Relaxed structures: Pm-3m TmAu(110) on Fm-3m Cu(110)

3 cells of TmAu(110) on 6 of Cu(110), with [1-1-1] along [1-1-1]; the film is strained by +1.7% and +1.7% in the plane and −1.6% along its normal. The learned potential PET-MAD placed the film on the substrate, for up to three pairs of terminations. DFT then relaxed up to 6 Å on each side of the interface, with the rest of the substrate held and the rest of the film rigid, and the same atoms of each slab alone.

The interface (15 Au, 60 Cu and 15 Tm atoms), relaxed in r2SCAN+rVV10:
90
Lattice="5.0479 3.5694 0 -5.0479 7.1388 0 0 0 38.4" pbc="T T F"
Cu -1.258 1.783 7.495
Cu 1.266 1.783 7.495
Cu -3.782 5.352 7.495
Cu -1.258 5.352 7.495
Cu 1.266 5.352 7.495
Cu -1.258 8.921 7.495
Cu -2.52 3.568 8.63
Cu 0.004 3.568 8.63
Cu 2.528 3.568 8.63
Cu -5.044 7.137 8.63
Cu -2.52 7.137 8.63
Cu 0.004 7.137 8.63
Cu -1.257 1.785 9.927
Cu 1.267 1.785 9.927
Cu -3.781 5.354 9.927
Cu -1.257 5.354 9.927
Cu 1.267 5.354 9.927
Cu -1.257 8.924 9.927
Cu 0.001 0 11.162
Cu -2.523 3.569 11.162
Cu 0.001 3.569 11.162
Cu 2.525 3.569 11.162
Cu -2.523 7.139 11.162
Cu 0.001 7.139 11.162
Cu -1.262 1.785 12.401
Cu 1.262 1.785 12.401
Cu -3.786 5.354 12.401
Cu -1.262 5.354 12.401
Cu 1.262 5.354 12.401
Cu -1.262 8.924 12.401
Cu 2.525 3.575 13.636
Cu 0 10.701 13.637
Cu -2.525 3.576 13.676
Cu -0.007 3.582 13.673
Cu -2.516 7.126 13.675
Cu 0.002 7.132 13.677
Cu 1.263 1.784 14.862
Cu 1.247 5.349 14.933
Cu -3.769 5.359 14.934
Cu 3.778 5.353 14.904
Cu -1.252 8.924 14.906
Cu -1.261 5.355 14.981
Cu 2.483 3.555 16.094
Cu -5.003 7.153 16.095
Cu -0.068 3.544 16.211
Cu 2.504 7.123 16.185
Cu -2.452 7.164 16.217
Cu 0.023 7.154 16.186
Cu 1.265 1.785 17.3
Cu 3.685 5.182 17.403
Cu -1.155 9.094 17.405
Cu 1.158 5.272 17.482
Cu -3.679 5.433 17.484
Cu -1.262 5.354 17.688
Cu 2.347 3.473 18.612
Cu 2.464 7.008 18.597
Cu -4.863 7.236 18.614
Cu 0.063 7.264 18.599
Cu -0.149 3.205 18.717
Cu -2.371 7.511 18.732
Tm 0.607 5.063 20.473
Tm -3.108 5.621 20.47
Au 1.256 1.784 20.578
Tm 3.792 3.543 20.865
Au -1.842 2.967 20.966
Au -0.66 7.702 20.978
Au -1.25 5.335 23.003
Tm -0.284 2.436 23.177
Au 2.132 4.265 23.195
Tm 1.273 7.12 23.179
Tm -2.234 8.228 23.177
Au 0.395 9.962 23.2
Au 1.268 1.765 25.575
Tm 3.792 3.55 25.575
Tm 0.427 4.739 25.575
Tm -2.938 5.929 25.575
Au 2.951 6.524 25.575
Au -0.414 7.714 25.575
Tm -0.419 2.355 28.091
Tm 1.264 7.114 28.091
Tm -2.102 8.304 28.091
Au 2.101 4.141 28.246
Au -1.265 5.33 28.246
Au 0.418 10.09 28.246
Au 1.261 1.763 30.432
Au 2.944 6.522 30.432
Au -0.421 7.712 30.432
Tm 3.787 3.55 30.699
Tm 0.422 4.74 30.699
Tm -2.943 5.93 30.699

The strained slab of Pm-3m TmAu(110) alone (15 Au and 15 Tm atoms), relaxed in r2SCAN+rVV10:
30
Lattice="5.0479 3.5694 0 -5.0479 7.1388 0 0 0 24" pbc="T T F"
Tm 3.792 3.549 7.128
Tm 0.427 4.739 7.128
Tm -2.939 5.928 7.128
Au 1.267 1.763 7.319
Au 2.95 6.523 7.319
Au -0.414 7.713 7.319
Au 2.108 4.142 9.529
Au -1.258 5.332 9.53
Au 0.423 10.092 9.532
Tm -0.415 2.358 9.589
Tm 1.268 7.117 9.589
Tm -2.097 8.307 9.588
Au 1.271 1.764 11.988
Tm 3.795 3.549 11.988
Tm 0.43 4.738 11.988
Tm -2.936 5.928 11.988
Au 2.954 6.523 11.988
Au -0.412 7.713 11.988
Tm -0.416 2.354 14.503
Tm 1.266 7.113 14.503
Tm -2.099 8.303 14.503
Au 2.104 4.139 14.659
Au -1.262 5.329 14.659
Au 0.421 10.088 14.659
Au 1.264 1.762 16.845
Au 2.946 6.521 16.845
Au -0.419 7.711 16.845
Tm 3.79 3.549 17.111
Tm 0.425 4.739 17.111
Tm -2.941 5.929 17.111
